Relaxed structures from a DFT study of these cases:
- tetrakis(tert-butoxo)hafnium adsorbed on amorphous Ta2O5 with 4.7 OH per nm²
- the reaction O-H* + Hf(OtBu)4 → O-Hf(OtBu)3* + tBuOH (Hf(OtBu)4 = tetrakis(tert-butoxo)hafnium) on amorphous Ta2O5 with 4.7 OH per nm²
- the reaction Hf(OtBu)4 → Hf(OtBu)3* + OtBu* (Hf(OtBu)4 = tetrakis(tert-butoxo)hafnium) on amorphous Ta2O5 with 4.7 OH per nm²

They can include metastable forms and reference structures, such as a clean host or a free molecule. Learned potentials proposed many of the starting structures, and made any amorphous part.

A slab (C16H48HfO70Ta24), relaxed in r2SCAN+rVV10 with the first 49 atoms held:
159
Lattice="11.1278 0 0 -0.443 11.4116 0 0 0 35" pbc="T T F"
H 3.724 9.519 6
H 2.882 7.387 6.176
O 2.842 9.295 6.318
O 2.924 6.495 6.567
H 0.595 9.244 6.573
H 1.854 0.684 7.546
O 0.745 9.534 7.479
H 6.773 5.905 7.679
O 9.882 7.999 7.74
O 7.698 6.181 7.752
O 4.599 10.292 7.785
O 2.536 0.328 8.125
O 4.84 5.154 8.054
Ta 2.679 9.712 8.248
Ta 3.183 6.081 8.387
O 7.596 0.341 8.471
O 9.711 10.951 8.577
H 5.228 4.592 8.747
O 1.61 5.16 8.701
O 10.525 2.332 8.774
O 10.202 5.142 8.752
Ta 9.133 6.652 8.841
O 3.209 7.957 8.753
Ta 5.841 0.005 9.033
O 1.934 2.64 8.963
Ta 10.502 9.309 9.037
O 4.866 1.625 9.154
Ta 9.224 1.087 9.33
Ta 0.372 3.85 9.551
O 7.918 2.576 9.663
O 1.227 9.526 9.707
Ta 3.028 1.444 9.814
O 8.508 8.423 9.819
O 3.427 10.754 9.916
O -0.254 7.551 10.128
O 3.652 5.792 10.381
O 8.093 5.994 10.474
O 5.946 4.169 10.618
O 5.814 10.594 10.649
Ta 7.89 4.029 10.814
O 9.86 3.814 10.904
O 9.649 0.663 11.041
O 5.704 8.032 10.97
O 10.435 9.963 11.014
O 1.763 1.004 11.234
O 3.557 2.826 11.165
O 1.224 3.877 11.188
Ta 7.494 7.897 11.373
O 2.809 8.551 11.393
Ta 4.32 4.6 11.552
Ta 0.803 8.423 11.568
Ta 4.362 9.518 11.556
Ta -0.21 11.394 12.228
O 1.327 6.837 12.542
O 7.659 9.396 12.497
O 3.811 11.178 12.532
O -0.038 2.018 12.591
O 7.971 3.52 12.57
Ta 1.938 2.727 12.726
O 10.222 8.05 12.711
O 1.013 9.977 12.713
O 5.396 5.437 12.906
Ta 9.985 3.561 12.993
O 2.899 4.635 12.955
O 7.705 6.816 13.023
O 9.943 5.396 13.063
O 4.818 8.915 13.281
O 3.593 2.324 13.658
O 9.725 11.001 13.667
O 1.682 0.87 13.767
O 0.768 3.915 13.867
Ta 3.551 0.427 14.088
Ta 1.729 5.802 14.115
Ta 9.64 7.033 14.125
O 7.426 0.295 14.172
Ta 8.138 10.192 14.187
Ta 6.545 5.841 14.329
O 9.252 3.066 14.682
O 2.955 7.232 14.658
O 0.132 6.619 14.971
O 8.722 8.526 15.004
Ta 4.175 8.577 15.069
O 3.079 10.119 15.051
O 4.998 0.884 15.348
O 6.476 4.179 15.26
O 8.376 5.723 15.25
O 5.616 7.06 15.286
O 6.121 9.679 15.372
O 2.29 4.982 15.793
Ta 6.714 0.48 15.978
Ta 8.204 3.831 16.07
H 6.453 9.174 16.126
O 8.23 10.963 16.158
H 1.793 2.724 16.291
H 10.888 3.849 16.262
H 2.772 5.429 16.492
O 7.467 2.115 16.561
H 2.173 1.029 16.679
H 0.492 1.555 16.663
O 10.121 4.067 16.806
C 1.51 1.87 16.911
H 8.495 10.395 16.888
O 4.263 8.625 17.051
H 5.43 4.541 17.319
H 1.161 6.828 17.302
H 6.161 6.148 17.518
H 4.611 7.856 17.512
H 10.028 7.862 17.453
O 5.748 11.102 17.638
H 5.196 10.303 17.698
O 8.129 4.416 18.043
C 5.817 5.255 18.046
H 3.291 3.559 18.072
H 1.962 8.124 18.205
C 1.423 7.18 18.302
H 10.76 9.26 18.263
C 1.646 2.213 18.395
C 10.305 8.279 18.424
H 3.792 1.907 18.466
H 6.204 2.644 18.748
C 3.063 2.689 18.69
O 0.753 3.263 18.732
H 4.996 5.535 18.712
H 2.081 6.445 18.777
Hf 10.241 4.252 18.913
C 6.939 4.671 18.891
H 1.968 0.155 18.986
H 0.273 0.676 19.044
H 9.403 8.404 19.027
C 0.158 7.346 19.134
C 1.303 0.986 19.236
O 10.658 6.078 19.266
H 7.684 6.621 19.441
C 6.514 3.354 19.516
H 3.156 2.967 19.742
C 7.351 5.704 19.93
H 7.336 2.924 20.083
H 5.668 3.522 20.186
H 1.408 1.204 20.3
O 9.582 3.444 20.549
C 0.48 7.861 20.531
H 0.94 8.85 20.478
H 8.15 5.334 20.57
H 6.495 5.939 20.565
H 1.171 7.182 21.033
H 10.696 7.933 21.126
H 10.189 0.935 21.156
H 8.456 1.209 21.395
H 0.72 2.782 21.712
C 9.449 1.413 21.8
C 9.698 2.917 21.86
C -0.026 3.217 22.378
H 7.65 3.404 22.38
H 0.135 4.297 22.414
H 9.515 0.966 22.794
C 8.658 3.594 22.751
H 8.823 4.673 22.77
H 0.119 2.81 23.382
H 8.725 3.218 23.774

A slab (C16H48HfO70Ta24), relaxed in r2SCAN+rVV10 with the first 49 atoms held:
159
Lattice="11.1278 0 0 -0.443 11.4116 0 0 0 35" pbc="T T F"
H 3.724 9.519 6
H 2.882 7.387 6.176
O 2.842 9.295 6.318
O 2.924 6.495 6.567
H 0.595 9.244 6.573
H 1.854 0.684 7.546
O 0.745 9.534 7.479
H 6.773 5.905 7.679
O 9.882 7.999 7.74
O 7.698 6.181 7.752
O 4.599 10.292 7.785
O 2.536 0.328 8.125
O 4.84 5.154 8.054
Ta 2.679 9.712 8.248
Ta 3.183 6.081 8.387
O 7.596 0.341 8.471
O 9.711 10.951 8.577
H 5.228 4.592 8.747
O 1.61 5.16 8.701
O 10.525 2.332 8.774
O 10.202 5.142 8.752
Ta 9.133 6.652 8.841
O 3.209 7.957 8.753
Ta 5.841 0.005 9.033
O 1.934 2.64 8.963
Ta 10.502 9.309 9.037
O 4.866 1.625 9.154
Ta 9.224 1.087 9.33
Ta 0.372 3.85 9.551
O 7.918 2.576 9.663
O 1.227 9.526 9.707
Ta 3.028 1.444 9.814
O 8.508 8.423 9.819
O 3.427 10.754 9.916
O -0.254 7.551 10.128
O 3.652 5.792 10.381
O 8.093 5.994 10.474
O 5.946 4.169 10.618
O 5.814 10.594 10.649
Ta 7.89 4.029 10.814
O 9.86 3.814 10.904
O 9.649 0.663 11.041
O 5.704 8.032 10.97
O 10.435 9.963 11.014
O 1.763 1.004 11.234
O 3.557 2.826 11.165
O 1.224 3.877 11.188
Ta 7.494 7.897 11.373
O 2.809 8.551 11.393
Ta 4.328 4.601 11.548
Ta 0.816 8.417 11.546
Ta 4.373 9.526 11.602
Ta -0.188 11.399 12.21
O 1.233 6.729 12.371
O 7.728 9.401 12.472
O 3.776 11.238 12.504
O -0.041 2.021 12.572
O 7.973 3.512 12.565
Ta 1.932 2.734 12.726
O 1.01 9.981 12.714
O 10.246 8.09 12.755
O 2.907 4.622 12.945
O 5.396 5.436 12.919
Ta 10.005 3.567 12.982
O 9.942 5.415 13.035
O 7.712 6.823 13.012
O 4.832 9.037 13.335
O 3.562 2.345 13.719
O 9.746 11.096 13.707
O 1.663 0.88 13.76
O 0.768 3.917 13.852
Ta 1.752 5.866 14.015
Ta 3.524 0.427 14.082
Ta 9.674 7.005 14.114
O 2.959 7.313 14.215
Ta 8.236 10.153 14.163
O 6.78 11.339 14.245
Ta 6.521 5.92 14.333
O 9.264 3.104 14.659
O 0.184 6.623 14.954
O 8.676 8.481 14.985
Ta 4.011 8.583 15.131
O 2.943 10.15 15.061
O 8.368 5.713 15.221
O 5.632 7.224 15.199
O 4.925 0.855 15.423
O 6.374 4.295 15.356
O 2.504 5.199 15.717
H 3.122 4.463 15.776
Ta 8.13 3.835 16.026
Ta 6.612 0.396 16.065
O 5.493 9.711 16.082
O 8.055 10.762 16.18
O 7.469 2.054 16.332
H 1.679 2.684 16.261
H 10.767 3.705 16.299
H -0.031 0.885 16.384
H 6.167 9.111 16.422
H 0.837 11.146 16.692
H 3.057 1.694 16.788
H 3.093 6.924 16.801
O 3.435 7.834 16.797
O 10.033 3.965 16.867
H 8.471 10.328 16.93
C 2.21 2.293 17.133
C 0.564 0.41 17.169
H 5.736 5.742 17.203
H 2.61 3.136 17.701
H 5.425 3.37 17.749
H 0.751 5.944 17.716
H 10.587 11.227 17.801
O 6.323 0.137 17.954
C 1.282 1.463 18.012
O 7.992 4.269 18.004
H 7.015 6.689 17.995
C 6.226 5.947 18.151
H 10.534 6.989 18.196
H 5.444 10.769 18.307
H 1.081 7.528 18.425
C 0.414 6.663 18.467
O 0.319 2.329 18.592
H 2.826 0.129 18.735
C 5.792 3.548 18.763
C 6.795 4.688 18.784
H 5.473 6.38 18.813
Hf 9.927 3.448 18.922
C 2.075 0.811 19.14
H 6.246 2.63 19.135
H 8.04 11.195 19.315
H 4.937 3.803 19.394
H 2.065 4.717 19.459
H 2.582 1.576 19.734
H 1.41 0.247 19.797
H 9.735 11.352 19.837
O 10.595 4.967 19.882
C 0.41 6.04 19.859
O 8.901 2.262 20.061
C 7.265 5.002 20.196
C 1.787 5.475 20.195
H 8.02 5.79 20.186
H 2.54 6.266 20.181
C 8.701 11.296 20.179
H 6.668 0.921 20.582
H 7.677 4.119 20.683
H 10.107 7.446 20.653
H 6.412 5.348 20.782
H 8.592 10.415 20.816
C 8.782 1.157 20.941
C -0.034 7.055 20.906
H 0.667 7.891 20.955
H 1.778 5.012 21.183
C 7.338 1.084 21.428
H 10.765 1.456 21.738
H 7.055 2.015 21.924
H -0.09 6.584 21.889
H 7.211 0.264 22.138
C 9.74 1.375 22.109
H 9.489 2.3 22.632
H 9.691 0.548 22.82

A slab (C16H48HfO70Ta24), relaxed in r2SCAN+rVV10 with the first 49 atoms held:
159
Lattice="11.1278 0 0 -0.443 11.4116 0 0 0 35" pbc="T T F"
H 3.724 9.519 6
H 2.882 7.387 6.176
O 2.842 9.295 6.318
O 2.924 6.495 6.567
H 0.595 9.244 6.573
H 1.854 0.684 7.546
O 0.745 9.534 7.479
H 6.773 5.905 7.679
O 9.882 7.999 7.74
O 7.698 6.181 7.752
O 4.599 10.292 7.785
O 2.536 0.328 8.125
O 4.84 5.154 8.054
Ta 2.679 9.712 8.248
Ta 3.183 6.081 8.387
O 7.596 0.341 8.471
O 9.711 10.951 8.577
H 5.228 4.592 8.747
O 1.61 5.16 8.701
O 10.525 2.332 8.774
O 10.202 5.142 8.752
Ta 9.133 6.652 8.841
O 3.209 7.957 8.753
Ta 5.841 0.005 9.033
O 1.934 2.64 8.963
Ta 10.502 9.309 9.037
O 4.866 1.625 9.154
Ta 9.224 1.087 9.33
Ta 0.372 3.85 9.551
O 7.918 2.576 9.663
O 1.227 9.526 9.707
Ta 3.028 1.444 9.814
O 8.508 8.423 9.819
O 3.427 10.754 9.916
O -0.254 7.551 10.128
O 3.652 5.792 10.381
O 8.093 5.994 10.474
O 5.946 4.169 10.618
O 5.814 10.594 10.649
Ta 7.89 4.029 10.814
O 9.86 3.814 10.904
O 9.649 0.663 11.041
O 5.704 8.032 10.97
O 10.435 9.963 11.014
O 1.763 1.004 11.234
O 3.557 2.826 11.165
O 1.224 3.877 11.188
Ta 7.494 7.897 11.373
O 2.809 8.551 11.393
Ta 0.816 8.456 11.538
Ta 4.328 4.61 11.559
Ta 4.382 9.513 11.61
Ta 0.235 0.009 12.212
O 7.717 9.42 12.448
O 1.266 6.786 12.472
O 3.798 11.227 12.494
O -0.048 2.036 12.558
O 8 3.512 12.589
Ta 1.948 2.723 12.713
O 10.246 8.096 12.727
O 1.005 9.995 12.706
O 5.383 5.469 12.916
Ta 10.022 3.589 12.991
O 2.918 4.619 12.983
O 9.965 5.434 12.954
O 7.688 6.831 12.995
O 4.801 8.98 13.33
O 1.635 0.87 13.738
O 3.559 2.31 13.692
O 9.733 11.106 13.703
O 0.788 3.924 13.83
Ta 1.688 5.832 14.027
Ta 3.494 0.383 14.062
Ta 9.613 7.006 14.057
Ta 8.201 10.179 14.14
O 6.758 11.379 14.203
Ta 6.473 5.938 14.373
O 3.03 7.092 14.445
O 9.435 3.165 14.756
O 0.096 6.574 14.941
O 8.634 8.489 14.938
O 2.917 10.067 14.933
O 8.34 5.694 15.114
Ta 4.029 8.539 15.183
O 5.646 7.249 15.304
O 4.831 0.791 15.445
O 6.259 4.413 15.459
H 1.282 2.262 15.793
H 0.304 8.78 15.805
Ta 8.093 3.812 15.942
Ta 6.557 0.385 16.035
O 2.104 5.124 15.995
O 5.542 9.703 15.996
H 3.038 4.896 16.094
O 7.345 2.055 16.243
O 8.032 10.773 16.15
H 6.202 9.104 16.364
H 10.162 1.455 16.512
C 0.381 9.336 16.739
H 1.345 9.844 16.739
H 1.896 0.913 16.777
C 1.651 1.98 16.776
H 10.723 10.092 16.751
O 3.452 8.192 16.936
H 8.362 10.25 16.885
H 2.563 2.54 16.996
H 9.646 7.37 17.157
H 2.58 7.847 17.274
H 5.033 3.394 17.47
O 8.824 4.168 17.518
H 5.387 5.912 17.517
C 10.468 1.401 17.557
O 0.191 3.662 17.682
H 10.304 3.799 17.695
O 1.156 7.296 17.725
H 10.7 0.363 17.79
C 0.577 2.238 17.815
O 6.341 0.099 17.928
C 0.264 8.401 17.938
Hf 1.41 5.38 18.117
C 9.975 7.852 18.078
H 9.635 1.712 18.191
H 9.271 8.656 18.315
H 5.471 10.729 18.286
C 5.034 3.395 18.562
O 3.193 4.905 18.565
C 5.375 5.88 18.608
H 4.415 2.565 18.911
H 6.057 3.22 18.901
H 9.929 7.119 18.885
H 6.402 5.759 18.962
H 4.978 6.831 18.967
C 4.508 4.724 19.091
H 1.726 9.491 19.084
C 1.108 2.004 19.219
C 0.704 9.124 19.206
H 1.512 0.992 19.285
H 0.051 9.976 19.411
H 1.913 2.704 19.456
O 0.567 5.441 19.855
H 0.318 2.109 19.962
H 9.086 5.102 20.107
H 0.674 8.449 20.059
H 9.877 3.551 20.349
C 4.414 4.71 20.61
C 9.698 4.526 20.803
H 3.771 3.894 20.945
H 3.994 5.651 20.971
H 5.403 4.577 21.052
C -0.113 5.248 21.082
H 10.094 7.216 21.086
H 1.014 3.463 21.58
H 9.138 4.378 21.729
C 10.735 6.606 21.724
H 0.542 7.142 21.898
C 0.778 4.432 22.016
H 1.713 4.964 22.198
H 10.232 6.473 22.684
H 0.281 4.268 22.974

A slab (C16H48HfO70Ta24), relaxed in r2SCAN+rVV10 with the first 49 atoms held:
159
Lattice="11.1278 0 0 -0.443 11.4116 0 0 0 35" pbc="T T F"
H 3.724 9.519 6
H 2.882 7.387 6.176
O 2.842 9.295 6.318
O 2.924 6.495 6.567
H 0.595 9.244 6.573
H 1.854 0.684 7.546
O 0.745 9.534 7.479
H 6.773 5.905 7.679
O 9.882 7.999 7.74
O 7.698 6.181 7.752
O 4.599 10.292 7.785
O 2.536 0.328 8.125
O 4.84 5.154 8.054
Ta 2.679 9.712 8.248
Ta 3.183 6.081 8.387
O 7.596 0.341 8.471
O 9.711 10.951 8.577
H 5.228 4.592 8.747
O 1.61 5.16 8.701
O 10.525 2.332 8.774
O 10.202 5.142 8.752
Ta 9.133 6.652 8.841
O 3.209 7.957 8.753
Ta 5.841 0.005 9.033
O 1.934 2.64 8.963
Ta 10.502 9.309 9.037
O 4.866 1.625 9.154
Ta 9.224 1.087 9.33
Ta 0.372 3.85 9.551
O 7.918 2.576 9.663
O 1.227 9.526 9.707
Ta 3.028 1.444 9.814
O 8.508 8.423 9.819
O 3.427 10.754 9.916
O -0.254 7.551 10.128
O 3.652 5.792 10.381
O 8.093 5.994 10.474
O 5.946 4.169 10.618
O 5.814 10.594 10.649
Ta 7.89 4.029 10.814
O 9.86 3.814 10.904
O 9.649 0.663 11.041
O 5.704 8.032 10.97
O 10.435 9.963 11.014
O 1.763 1.004 11.234
O 3.557 2.826 11.165
O 1.224 3.877 11.188
Ta 7.494 7.897 11.373
O 2.809 8.551 11.393
Ta 0.81 8.45 11.542
Ta 4.325 4.613 11.565
Ta 4.381 9.499 11.616
Ta 0.239 0.007 12.209
O 1.296 6.814 12.512
O 7.694 9.421 12.459
O 3.818 11.212 12.511
O -0.039 2.033 12.562
O 8.006 3.52 12.591
Ta 1.957 2.716 12.71
O 10.206 8.081 12.675
O 0.994 9.981 12.714
O 5.382 5.46 12.924
Ta 10.025 3.59 12.981
O 2.911 4.63 12.98
O 10 5.429 12.982
O 7.679 6.824 12.993
O 4.75 8.925 13.34
O 1.651 0.857 13.727
O 3.564 2.306 13.692
O 9.732 11.109 13.694
O 0.799 3.905 13.844
Ta 3.508 0.375 14.072
Ta 1.685 5.834 14.062
Ta 9.606 7.031 14.054
Ta 8.195 10.198 14.139
O 7.208 0.004 14.204
Ta 6.477 5.923 14.381
O 9.442 3.153 14.749
O 2.999 7.021 14.653
O 0.101 6.69 14.914
O 8.643 8.516 14.942
O 2.923 10.058 14.947
O 8.359 5.701 15.117
Ta 4.044 8.537 15.227
O 5.653 7.241 15.306
O 4.84 0.797 15.454
O 6.296 4.404 15.472
H 0.05 1.88 15.76
H 1.409 4.075 15.854
O 5.59 9.704 15.95
Ta 6.574 0.407 16.041
Ta 8.136 3.82 15.954
O 1.822 4.934 16.013
H 0.373 8.831 15.992
H 1.781 2.107 16.105
O 8.062 10.818 16.147
O 7.372 2.067 16.279
H 1.007 0.553 16.415
H 6.23 9.113 16.363
C 0.856 1.633 16.451
H 8.395 10.296 16.882
O 3.537 8.291 17.021
C 0.432 9.274 16.986
H 9.869 7.112 17.059
H 1.383 9.803 17.063
H -0.379 10 17.09
H 2.711 7.866 17.381
H 5.201 3.443 17.544
O 8.927 4.151 17.508
H 5.567 5.998 17.499
H 9.588 1.481 17.734
H 10.408 3.724 17.742
O 0.277 3.529 17.841
O 1.312 7.198 17.81
O 6.335 0.069 17.92
C 0.546 2.075 17.867
C 10.07 7.546 18.038
C 0.317 8.206 18.067
Hf 1.57 5.282 18.192
H 9.283 8.273 18.258
H 5.444 10.7 18.256
C 10.437 1.381 18.413
H 2.614 2.43 18.371
H 10.651 0.318 18.538
O 3.399 4.974 18.548
C 5.281 3.514 18.63
C 5.55 6.007 18.588
H 2.035 0.81 18.747
C 1.758 1.867 18.753
H 10.006 6.753 18.785
H 6.334 3.427 18.909
H 5.122 6.958 18.91
H 6.575 5.927 18.96
H 4.746 2.674 19.077
C 4.707 4.846 19.102
H 10.155 1.79 19.383
C 0.604 8.81 19.436
H 1.609 9.237 19.452
H -0.114 9.599 19.672
H 1.562 2.172 19.78
O 0.815 5.315 19.972
H 0.542 8.039 20.203
H 9.382 5.042 20.468
C 4.589 4.888 20.619
H 4.172 5.845 20.939
H 10.914 3.068 20.964
H 3.934 4.087 20.969
H 9.848 6.661 21.021
H 5.57 4.762 21.082
C 9.927 5.594 21.238
C 0.261 5.154 21.264
H 1.39 3.357 21.671
C 0.349 3.684 21.666
H 1.032 7.053 21.98
H 9.453 5.409 22.204
H 2.107 5.676 22.256
C 1.065 5.997 22.252
H -0.064 3.532 22.665
H 0.664 5.891 23.262

A slab (C16H48HfO70Ta24), relaxed in r2SCAN+rVV10 with the first 49 atoms held:
159
Lattice="11.1278 0 0 -0.443 11.4116 0 0 0 35" pbc="T T F"
H 3.724 9.519 6
H 2.882 7.387 6.176
O 2.842 9.295 6.318
O 2.924 6.495 6.567
H 0.595 9.244 6.573
H 1.854 0.684 7.546
O 0.745 9.534 7.479
H 6.773 5.905 7.679
O 9.882 7.999 7.74
O 7.698 6.181 7.752
O 4.599 10.292 7.785
O 2.536 0.328 8.125
O 4.84 5.154 8.054
Ta 2.679 9.712 8.248
Ta 3.183 6.081 8.387
O 7.596 0.341 8.471
O 9.711 10.951 8.577
H 5.228 4.592 8.747
O 1.61 5.16 8.701
O 10.525 2.332 8.774
O 10.202 5.142 8.752
Ta 9.133 6.652 8.841
O 3.209 7.957 8.753
Ta 5.841 0.005 9.033
O 1.934 2.64 8.963
Ta 10.502 9.309 9.037
O 4.866 1.625 9.154
Ta 9.224 1.087 9.33
Ta 0.372 3.85 9.551
O 7.918 2.576 9.663
O 1.227 9.526 9.707
Ta 3.028 1.444 9.814
O 8.508 8.423 9.819
O 3.427 10.754 9.916
O -0.254 7.551 10.128
O 3.652 5.792 10.381
O 8.093 5.994 10.474
O 5.946 4.169 10.618
O 5.814 10.594 10.649
Ta 7.89 4.029 10.814
O 9.86 3.814 10.904
O 9.649 0.663 11.041
O 5.704 8.032 10.97
O 10.435 9.963 11.014
O 1.763 1.004 11.234
O 3.557 2.826 11.165
O 1.224 3.877 11.188
Ta 7.494 7.897 11.373
O 2.809 8.551 11.393
Ta 4.318 4.599 11.551
Ta 0.806 8.423 11.57
Ta 4.361 9.524 11.557
Ta -0.211 11.396 12.228
O 7.661 9.39 12.504
O 3.81 11.189 12.518
O -0.038 2.02 12.591
O 7.97 3.528 12.572
O 1.344 6.845 12.562
Ta 1.942 2.727 12.73
O 10.235 8.046 12.72
O 1.013 9.98 12.709
O 5.4 5.442 12.891
Ta 9.984 3.558 12.992
O 2.899 4.636 12.956
O 7.719 6.811 13.018
O 9.956 5.393 13.059
O 4.823 8.938 13.286
O 3.586 2.32 13.665
O 9.717 11.001 13.667
O 1.675 0.867 13.767
O 0.77 3.913 13.879
Ta 3.544 0.411 14.084
Ta 1.725 5.795 14.126
Ta 9.64 7.024 14.125
O 7.401 0.264 14.185
Ta 8.14 10.186 14.196
Ta 6.553 5.83 14.313
O 9.245 3.046 14.673
O 2.947 7.243 14.694
O 0.13 6.602 14.983
O 8.727 8.517 15.006
O 3.038 10.098 14.999
Ta 4.183 8.572 15.072
O 6.477 4.162 15.234
O 8.379 5.71 15.243
O 5.619 7.053 15.249
O 4.979 0.855 15.366
O 6.112 9.652 15.418
O 2.332 4.988 15.794
Ta 6.699 0.463 15.995
Ta 8.194 3.815 16.06
H 10.876 3.821 16.235
H 6.449 9.142 16.168
O 8.226 10.956 16.165
H 1.754 2.727 16.329
H 2.939 5.393 16.416
O 7.449 2.105 16.564
H 2.098 1.034 16.744
H 0.427 1.594 16.723
O 10.114 4.043 16.784
H 8.492 10.391 16.897
C 1.452 1.891 16.964
O 4.305 8.667 17.052
H 1.105 7.323 17.172
H 5.424 4.323 17.334
H 5.992 6.01 17.433
H 9.834 8.114 17.403
H 3.527 8.441 17.57
H 5.239 10.271 17.716
O 5.756 11.095 17.664
O 8.131 4.431 18.025
C 5.756 5.113 18.008
H 3.294 3.529 18.096
C 1.302 7.65 18.194
H 1.657 8.686 18.171
C 1.596 2.262 18.441
C 10.073 8.46 18.411
H 10.423 9.495 18.353
H 3.731 1.869 18.523
H 2.072 7.007 18.634
C 3.031 2.682 18.73
O 0.75 3.359 18.75
H 4.924 5.356 18.673
H 6.349 2.598 18.889
Hf 10.256 4.39 18.865
C 6.931 4.677 18.868
O 10.69 6.239 19.022
C 0.026 7.573 19.03
H 9.168 8.432 19.02
H 1.822 0.209 19.091
H 0.151 0.806 19.125
H 7.523 6.714 19.235
C 1.193 1.075 19.313
C 6.603 3.386 19.599
H 3.135 2.979 19.777
C 7.29 5.817 19.81
H 7.45 3.064 20.2
H 5.743 3.546 20.253
H 1.304 1.319 20.371
H 8.137 5.564 20.446
H 6.437 6.034 20.456
C 0.295 7.978 20.475
H 0.638 9.013 20.532
O 9.647 3.75 20.592
H 1.06 7.331 20.909
H 10.51 7.881 21.066
H 10.228 1.289 21.373
H 8.514 1.608 21.677
H 0.814 3.142 21.723
C 9.801 3.33 21.936
C 9.529 1.83 22.012
H 0.279 4.72 22.317
C 0.101 3.644 22.377
H 7.78 3.899 22.47
H 8.988 5.169 22.731
C 8.802 4.096 22.8
H 9.64 1.465 23.035
H 0.276 3.32 23.405
H 8.89 3.798 23.847

A slab (C16H48HfO70Ta24), relaxed in r2SCAN+rVV10 with the first 49 atoms held:
159
Lattice="11.1278 0 0 -0.443 11.4116 0 0 0 35" pbc="T T F"
H 3.724 9.519 6
H 2.882 7.387 6.176
O 2.842 9.295 6.318
O 2.924 6.495 6.567
H 0.595 9.244 6.573
H 1.854 0.684 7.546
O 0.745 9.534 7.479
H 6.773 5.905 7.679
O 9.882 7.999 7.74
O 7.698 6.181 7.752
O 4.599 10.292 7.785
O 2.536 0.328 8.125
O 4.84 5.154 8.054
Ta 2.679 9.712 8.248
Ta 3.183 6.081 8.387
O 7.596 0.341 8.471
O 9.711 10.951 8.577
H 5.228 4.592 8.747
O 1.61 5.16 8.701
O 10.525 2.332 8.774
O 10.202 5.142 8.752
Ta 9.133 6.652 8.841
O 3.209 7.957 8.753
Ta 5.841 0.005 9.033
O 1.934 2.64 8.963
Ta 10.502 9.309 9.037
O 4.866 1.625 9.154
Ta 9.224 1.087 9.33
Ta 0.372 3.85 9.551
O 7.918 2.576 9.663
O 1.227 9.526 9.707
Ta 3.028 1.444 9.814
O 8.508 8.423 9.819
O 3.427 10.754 9.916
O -0.254 7.551 10.128
O 3.652 5.792 10.381
O 8.093 5.994 10.474
O 5.946 4.169 10.618
O 5.814 10.594 10.649
Ta 7.89 4.029 10.814
O 9.86 3.814 10.904
O 9.649 0.663 11.041
O 5.704 8.032 10.97
O 10.435 9.963 11.014
O 1.763 1.004 11.234
O 3.557 2.826 11.165
O 1.224 3.877 11.188
Ta 7.494 7.897 11.373
O 2.809 8.551 11.393
Ta 0.812 8.451 11.54
Ta 4.329 4.612 11.561
Ta 4.383 9.507 11.608
Ta 0.24 0.009 12.209
O 7.712 9.422 12.448
O 1.271 6.779 12.464
O 3.798 11.213 12.508
O -0.045 2.038 12.563
O 7.998 3.511 12.587
Ta 1.947 2.724 12.714
O 10.242 8.089 12.718
O 1.005 9.989 12.706
O 5.384 5.47 12.913
Ta 10.019 3.592 12.989
O 2.921 4.611 12.983
O 9.964 5.434 12.962
O 7.688 6.833 12.995
O 4.797 8.97 13.335
O 1.64 0.864 13.726
O 3.56 2.301 13.695
O 9.737 11.106 13.697
O 0.789 3.93 13.835
Ta 1.685 5.832 14.026
Ta 3.494 0.383 14.069
Ta 9.613 7.012 14.064
Ta 8.2 10.194 14.136
O 7.215 0 14.195
Ta 6.472 5.939 14.375
O 3.036 7.086 14.434
O 9.421 3.164 14.749
O 0.11 6.601 14.925
O 8.635 8.501 14.931
O 2.891 10.071 14.986
O 8.341 5.702 15.12
Ta 4.009 8.552 15.167
O 5.637 7.248 15.292
O 4.836 0.79 15.444
O 6.261 4.411 15.461
H -0.048 1.817 15.795
H 1.602 2.448 15.878
Ta 8.092 3.815 15.944
O 5.557 9.716 15.943
Ta 6.566 0.39 16.032
O 2.149 5.141 16.014
H -0.007 8.921 16.033
H 3.11 5.158 16.125
O 8.055 10.799 16.144
O 7.345 2.062 16.269
H 6.189 9.109 16.346
C 0.865 1.828 16.389
H 1.239 0.803 16.456
O 3.536 8.129 16.944
H 8.392 10.265 16.87
C 0.267 9.326 17.007
H 1.342 9.51 17.002
H -0.254 10.278 17.142
H 9.093 7.879 17.26
O 8.838 4.162 17.514
H 3.506 7.288 17.464
H 10.312 3.886 17.631
O 0.208 3.78 17.67
C 0.635 2.372 17.782
H 5.862 5.182 17.846
O 0.47 7.088 17.835
O 6.338 0.071 17.918
H 9.764 1.552 17.913
H 5.786 6.945 17.933
H 2.703 2.972 17.991
Hf 1.437 5.489 18.122
C -0.102 8.358 18.125
C 9.513 8.173 18.224
O 3.382 5.863 18.328
H 5.473 10.693 18.265
C 10.675 1.606 18.513
C 1.953 2.387 18.541
C 5.761 6.029 18.526
H 2.354 1.375 18.609
H 9.04 9.104 18.558
H 11.018 0.589 18.708
H 9.27 7.397 18.951
H 6.614 6.026 19.208
C 4.45 5.918 19.295
C 0.47 8.851 19.449
H 1.559 8.907 19.383
H 10.429 2.078 19.465
H 1.844 2.79 19.546
H 4.606 3.771 19.482
H 4.236 8.049 19.566
H 0.083 9.844 19.692
O 1.105 5.217 20.009
C 4.438 4.639 20.122
C 4.232 7.143 20.176
H 9.693 4.709 20.345
H 0.201 8.169 20.256
H 3.479 4.527 20.629
H 3.271 7.073 20.687
H 9.964 6.392 20.82
H 5.232 4.666 20.871
H 5.022 7.226 20.925
H 0.216 2.922 21.135
C 10.121 5.353 21.116
C 0.485 5.071 21.276
H 1.763 3.415 21.848
C 0.698 3.648 21.789
H 1.038 7.077 21.885
H 9.588 5.181 22.054
C 1.122 6.055 22.255
H 2.18 5.824 22.392
H 0.27 3.539 22.788
H 0.63 5.998 23.228
